Relaxed structures from a DFT study of the aqueous oxidation of the Si-Si bond of Si(SiH3)(OH)2-SiH3 (a cluster model of silicon) by HO2⁻; 3 further explicit waters, multistep oxidation

They can include metastable forms and fragments. Learned potentials proposed many of the starting structures.

The products' complex (15 H, 7 O and 3 Si atoms, charge -1, singlet), relaxed in B3LYP-D4 in a continuum of water:
25
pbc="F F F"
O 2.079 -0.659 -0.611
Si 0.644 -0.561 0.212
O -0.366 0.534 -0.367
Si -0.364 -2.683 0.265
Si 0.708 0.589 3.127
O 1.131 -0.213 1.759
O -2.795 0.666 0.743
O -0.615 0.684 -2.981
O 1.673 -0.759 -3.322
O 0.049 3.074 0.348
H 1.997 -0.741 -1.594
H -0.105 2.123 0.082
H 0.544 -3.741 0.794
H -1.585 -2.692 1.121
H -0.786 -3.117 -1.098
H 1.539 1.807 3.282
H 0.939 -0.302 4.291
H -0.725 0.979 3.091
H -1.889 0.603 0.325
H -0.548 0.666 -1.976
H -0.511 1.615 -3.229
H -2.611 0.751 1.69
H 0.826 -0.24 -3.315
H 1.423 -1.645 -3.627
H -0.651 3.262 0.99

An intermediate (15 H, 7 O and 3 Si atoms, charge -1, singlet), relaxed in B3LYP-D4 in a continuum of water:
25
pbc="F F F"
O -2.777 0.617 -1.076
Si -1.017 0.401 -0.84
O -1.257 0.553 0.846
Si -1.101 -1.752 -1.844
Si -0.449 2.354 -2.052
O 0.76 0.013 -0.542
O 1.562 1.146 -0.075
O 1.735 -1.27 3.458
O 0.753 1.174 2.541
O 1.438 -2.145 0.906
H -3.047 0.689 -2.002
H -2.17 0.791 1.066
H -1.93 -2.675 -1.01
H -1.81 -1.656 -3.157
H 0.177 -2.469 -2.121
H -0.476 3.581 -1.199
H -1.447 2.617 -3.135
H 0.88 2.337 -2.729
H 1.369 1.174 0.9
H 2.677 -1.203 3.676
H 1.707 -1.648 2.541
H 1.092 0.34 2.942
H -0.081 0.918 2.079
H 1.209 -1.343 0.36
H 2.205 -2.543 0.467
